Relaxed point defects in GeSi7 (I-42m)

Each is one defect in a periodic cell, named by the atoms that it adds and removes. Nearby atoms may have rearranged, and its site needn't be the most stable one. Unless it was free, the lattice is the bulk crystal's, which may come from another functional.

One Si vacancy (Ge6Si41, charge -1, atomic moments summing to 0.4 μB), loosely relaxed in r2SCAN:
47
Lattice="2.7341 -8.2023 -5.4683 2.7341 8.2023 -5.4683 8.2023 -2.7341 5.4683" pbc="T T T"
Si 5.479 -2.597 -8.094
Si 8.006 0.011 -8.056
Si 4.152 -4.123 -6.871
Si 4.369 1.124 -6.901
Si 6.117 -0.628 -6.179
Si 5.508 -5.479 -5.503
Ge 2.777 -2.747 -5.483
Ge 7.986 -2.541 -5.496
Ge 2.864 2.657 -5.485
Ge 8.207 2.715 -5.48
Si 5.47 5.464 -5.456
Si 4.355 -1.364 -4.266
Si 6.825 1.171 -4.245
Si 4.14 -6.798 -4.114
Si 6.855 -4.147 -4.087
Si 12.294 -4.139 -4.121
Si 9.6 -1.369 -4.097
Si 4.122 4.16 -4.03
Si 2.739 -5.468 -2.772
Si 8.231 -5.508 -2.751
Si 10.962 -2.755 -2.766
Si 2.862 -0.057 -2.845
Si 5.5 2.66 -2.823
Si 5.49 -2.774 -2.748
Si 8.223 -0.022 -2.747
Si 8.17 5.478 -2.736
Si 9.561 -9.549 -1.397
Si 6.847 -6.866 -1.395
Si 4.077 -4.088 -1.382
Si 9.577 -4.104 -1.396
Si 1.45 -1.396 -1.432
Si 6.858 -1.411 -1.375
Si 4.108 1.365 -1.423
Si 9.586 1.353 -1.398
Si 6.773 4.107 -1.406
Si 8.205 -8.207 -0.017
Si 8.221 -2.761 -0.015
Ge 0.034 -0.005 -0.042
Ge 5.437 -0.026 0.021
Si 8.196 2.727 -0.025
Si 9.552 -6.845 1.368
Si 6.84 -4.075 1.386
Si 9.614 -1.428 1.355
Si 6.882 1.354 1.366
Si 3.98 -1.358 1.47
Si 8.208 -5.467 2.721
Si 8.251 -0.033 2.701
